Relaxed point defects in Ca3N2 (Ia-3)

Each is one defect in a periodic cell, named by the atoms that it adds and removes. Nearby atoms may have rearranged, and its site needn't be the most stable one. Unless it was free, the lattice is the bulk crystal's, which may come from another functional.

Ca in place of one N atom (Ca49N31, charge +4, atomic moments summing to 0.3 μB), loosely relaxed in r2SCAN:
80
Lattice="0 0 -11.402 0 11.402 0 11.402 0 0" pbc="T T T"
N 8.522 8.138 -11.365
N 2.8 9.106 -11.385
Ca 1.494 7.217 -10.493
Ca 4.083 1.583 -10.354
Ca 7.213 4.216 -10.34
Ca 9.675 9.801 -10.198
Ca 1.484 10.579 -10.153
Ca 1.047 4.141 -9.953
Ca 4.717 9.877 -9.971
Ca 4.13 4.67 -9.853
Ca 9.806 6.73 -9.872
Ca 6.731 7.299 -9.886
Ca 7.165 1.124 -9.849
Ca 10.141 1.785 -9.826
N 5.62 2.857 -9.034
N 0.2 8.763 -9.047
N 9.017 0.031 -8.626
N 8.06 5.704 -8.578
N 2.304 5.839 -8.632
N 3.159 11.175 -8.56
N 11.365 2.861 -8.153
Ca 2.469 8.901 -8.236
N 5.583 8.567 -8.098
Ca 1.459 1.058 -7.354
Ca 4.574 1.595 -7.251
Ca 9.809 4.564 -7.294
Ca 4.185 6.683 -7.279
Ca 7.285 10.338 -7.319
Ca 6.735 4.105 -7.214
Ca 0.789 7.042 -7.236
Ca 10.363 9.866 -7.22
Ca 9.766 1.518 -6.766
Ca 1.566 4.124 -6.839
Ca 7.263 7.225 -6.808
Ca 4.356 9.951 -6.608
N 2.699 8.19 -6.001
N 2.831 2.37 -5.774
N 8.573 9.014 -5.761
N 11.371 0.03 -5.742
N 5.799 0.074 -5.728
N 8.507 3.312 -5.715
N 11.355 5.594 -5.696
N 5.652 5.726 -5.686
Ca 1.555 9.927 -4.776
Ca 7.285 1.569 -4.601
Ca 4.065 4.198 -4.626
Ca 9.76 7.193 -4.638
Ca 1.05 1.604 -4.29
Ca 4.192 1.125 -4.163
Ca 10.246 4.107 -4.193
Ca 1.487 6.81 -4.221
Ca 4.6 7.32 -4.187
Ca 6.854 9.845 -4.193
Ca 7.166 4.636 -4.108
Ca 9.896 10.32 -4.14
N 0.014 8.538 -3.397
N 5.629 2.881 -3.305
N 8.116 0.039 -2.858
N 8.954 5.743 -2.856
N 3.253 5.802 -2.89
N 2.385 11.394 -2.91
N 11.398 2.854 -2.428
N 5.682 8.611 -2.425
Ca 1.252 9.641 -1.783
Ca 9.787 1.234 -1.737
Ca 1.444 4.727 -1.659
Ca 7.172 6.829 -1.6
Ca 10.249 7.337 -1.57
Ca 4.226 10.387 -1.639
Ca 6.729 1.653 -1.534
Ca 4.576 4.192 -1.549
Ca 1.748 1.7 -1.351
Ca 9.759 4.247 -1.124
Ca 4.104 7.278 -1.108
Ca 7.297 9.947 -1.107
N 2.817 3.347 -0.059
N 5.67 0.077 -0.026
N 8.534 2.43 -0.04
N 11.319 5.742 -0.049
N 5.645 5.758 -0.009
